Relaxed point defects in SnSi2O6 (C2/c)

Each is one defect in a periodic cell, named by the atoms that it adds and removes. Nearby atoms may have rearranged, and its site needn't be the most stable one. Unless it was free, the lattice is the bulk crystal's, which may come from another functional.

One interstitial Al atom (AlO48Si16Sn8, charge +3), loosely relaxed in r2SCAN:
73
Lattice="-9.7028 0 0.0062 -1.7914 8.9182 5.0464 1.7914 8.9182 -5.0464" pbc="T T T"
O -4.593 8.949 -4.771
O -7.067 8.057 -4.167
Si -1.547 8.09 -3.828
Sn -8.357 10.008 -3.761
Al -8.218 6.635 -3.63
Si -5.403 8.156 -3.646
O -4.995 6.631 -3.515
O -0.219 11.132 -3.449
O 0.11 8.029 -3.294
O -2.377 8.777 -2.636
O -0.531 4.643 -2.425
O -0.523 13.552 -2.362
O -5.448 8.924 -2.245
O -3.037 5.043 -1.814
O -7.932 6.747 -1.77
O -7.953 9.535 -1.79
O -2.994 14.041 -1.743
O -2.912 11.185 -1.615
Si -7.28 5.267 -1.38
Si -7.264 14.121 -1.429
Sn -4.38 3.488 -1.272
Si -2.488 9.685 -1.304
Sn -4.411 12.42 -1.308
Si -1.487 5.216 -1.214
Si -6.377 9.71 -1.175
Sn 0.348 8.066 -1.107
O -5.987 11.25 -1.096
Si -1.454 13.983 -1.122
O -5.967 2.344 -0.999
O -1.08 6.739 -0.93
O -5.752 5.159 -0.82
O -5.724 14.004 -0.796
O -0.928 9.624 -0.664
O -8.22 13.367 -0.351
O -0.776 15.372 -0.408
O -8.212 4.48 -0.347
O -3.416 9.041 -0.147
O -1.423 4.339 0.141
O -1.462 13.039 0.184
O -6.365 8.988 0.258
O -3.947 3.889 0.723
O -4.004 12.708 0.725
O -8.828 8.384 0.827
O -8.561 2.177 0.937
O -3.744 6.644 0.958
O -3.743 15.498 0.955
Si -8.152 3.728 1.106
Si -8.2 12.709 1.105
Si -3.376 8.174 1.207
O -8.759 11.238 1.187
Sn -5.291 14.308 1.23
Si -2.387 3.758 1.307
Sn -5.28 5.469 1.252
O -6.839 6.684 1.424
Si -7.243 8.233 1.389
Sn -0.519 9.954 1.362
Si -2.483 12.541 1.361
O -6.605 3.894 1.72
O -2.115 11.036 1.736
O -1.808 8.27 1.811
O -6.693 12.797 1.777
O -9.145 13.811 2.008
O -9.102 4.461 2.189
O -4.291 8.744 2.418
O -7.207 8.972 2.818
O -9.728 9.548 3.337
O -9.492 6.741 3.505
O -4.657 11.154 3.523
Sn -11.002 7.95 3.756
Si -4.258 9.631 3.762
Si -8.154 9.718 3.902
O -2.68 9.427 4.387
O -5.16 8.98 4.936

One interstitial Al atom (AlO48Si16Sn8, charge +1), loosely relaxed in r2SCAN:
73
Lattice="-9.7028 0 0.0062 -1.7914 8.9182 5.0464 1.7914 8.9182 -5.0464" pbc="T T T"
O -4.419 8.701 -4.769
O -6.978 8.145 -4.262
Si -1.562 8.162 -3.851
Sn -8.237 9.731 -3.913
Si -5.418 8.134 -3.629
O 0.014 8.307 -3.25
O 0.054 11.127 -3.308
O -4.974 6.658 -3.238
O -2.523 8.867 -2.756
O -5.515 9.067 -2.319
O -0.614 4.575 -2.25
O -0.561 13.013 -2.071
O -8.002 9.765 -1.765
O -3.005 13.959 -1.789
O -3.115 5.02 -1.73
O -7.766 6.659 -1.649
O -2.932 11.195 -1.54
Si -7.337 5.14 -1.363
Si -2.469 9.679 -1.365
Al 0.317 11.148 -1.449
Si -7.185 14.316 -1.4
Sn -4.456 3.429 -1.308
Sn 0.409 7.854 -1.242
Si -6.381 9.762 -1.154
Sn -4.409 12.46 -1.244
Si -1.577 5.232 -1.131
Si -1.507 14.012 -1.09
O -1.212 6.78 -0.959
O -0.819 9.776 -1.014
O -0.949 15.489 -1.033
O -5.911 2.188 -0.888
O -5.941 11.272 -0.948
O -5.776 4.999 -0.75
O -5.675 14.104 -0.761
O -8.272 4.511 -0.187
O -3.281 8.917 -0.21
O -8.166 14.098 -0.108
O -8.646 11.688 0.024
O -6.363 8.913 0.2
O -1.475 4.451 0.304
O -1.53 13.227 0.311
O -8.797 8.171 0.645
O -3.936 3.768 0.78
O -4.045 12.821 0.768
O -8.628 2.182 1.02
O -3.707 6.587 1.003
Si -8.204 12.902 0.993
O -3.733 15.542 1.027
Si -8.208 3.71 1.218
Sn -5.284 5.424 1.239
Si -3.302 8.138 1.209
Si -7.3 8.151 1.305
Sn -5.304 14.383 1.296
Si -2.406 3.679 1.352
Si -2.541 12.608 1.448
O -6.772 6.657 1.54
Sn -10.186 10.181 1.62
O -2.349 11.067 1.718
O -6.693 12.772 1.699
O -6.651 3.873 1.797
O -1.787 8.287 1.832
O -4.323 8.814 2.289
O -9.148 13.196 2.288
O -9.145 4.342 2.416
O -7.324 8.98 2.698
O -9.335 6.874 3.186
O -4.667 11.17 3.579
Sn -10.965 7.845 3.745
O -9.775 9.519 3.67
Si -4.258 9.621 3.679
Si -8.154 9.576 3.961
O -2.703 9.434 4.28
O -5.173 8.949 4.84

One interstitial Al atom (AlO48Si16Sn8, charge +2, atomic moments summing to 0.8 μB), loosely relaxed in r2SCAN:
73
Lattice="-9.7028 0 0.0062 -1.7914 8.9182 5.0464 1.7914 8.9182 -5.0464" pbc="T T T"
O -4.451 8.756 -4.811
O -6.98 8.184 -4.31
Sn -8.252 9.752 -3.913
Si -1.552 8.154 -3.848
Si -5.421 8.149 -3.669
O -4.988 6.659 -3.324
O 0.028 11.109 -3.286
O 0.023 8.309 -3.238
O -2.499 8.877 -2.752
O -5.527 9.071 -2.349
O -0.605 4.53 -2.217
O -0.558 12.99 -2.039
O -3.008 13.962 -1.782
O -3.107 5.031 -1.721
O -8.016 9.795 -1.749
O -7.729 6.685 -1.614
O -2.93 11.202 -1.537
Si -2.492 9.683 -1.364
Al 0.301 11.18 -1.43
Si -7.202 14.275 -1.379
Sn -4.436 3.444 -1.284
Si -7.329 5.152 -1.326
Sn 0.426 7.838 -1.25
Si -6.378 9.763 -1.173
Sn -4.414 12.458 -1.229
Si -1.565 5.215 -1.112
Si -1.507 14.041 -1.097
O -0.956 15.519 -1.106
O -5.924 2.23 -0.911
O -1.182 6.764 -0.93
O -0.837 9.787 -0.925
O -5.962 11.277 -0.941
O -5.767 5.015 -0.732
O -5.687 14.086 -0.741
O -8.278 4.549 -0.155
O -3.311 8.917 -0.221
O -8.21 13.933 -0.142
O -6.347 8.893 0.169
O -8.815 11.551 0.224
O -1.481 4.437 0.325
O -1.505 13.324 0.333
O -8.808 8.304 0.661
O -3.944 3.766 0.801
O -4.012 12.79 0.789
O -8.627 2.18 0.982
O -3.721 6.58 1.005
O -3.728 15.534 1.048
Si -8.233 12.853 1.061
Si -8.215 3.707 1.224
Si -3.324 8.128 1.191
Sn -5.306 5.429 1.258
Si -7.267 8.181 1.305
Sn -5.297 14.364 1.305
Si -2.417 3.668 1.37
Si -2.484 12.634 1.439
O -6.811 6.666 1.525
Sn -10.184 10.005 1.469
O -2.164 11.087 1.618
O -6.705 12.754 1.721
O -6.661 3.876 1.813
O -1.778 8.291 1.783
O -4.31 8.824 2.282
O -9.168 13.2 2.336
O -9.162 4.308 2.43
O -7.262 9.027 2.681
O -9.355 6.847 3.246
O -9.736 9.538 3.485
O -4.655 11.17 3.575
Sn -10.969 7.869 3.732
Si -4.257 9.62 3.679
Si -8.131 9.619 3.918
O -2.689 9.448 4.263
O -5.158 8.938 4.842
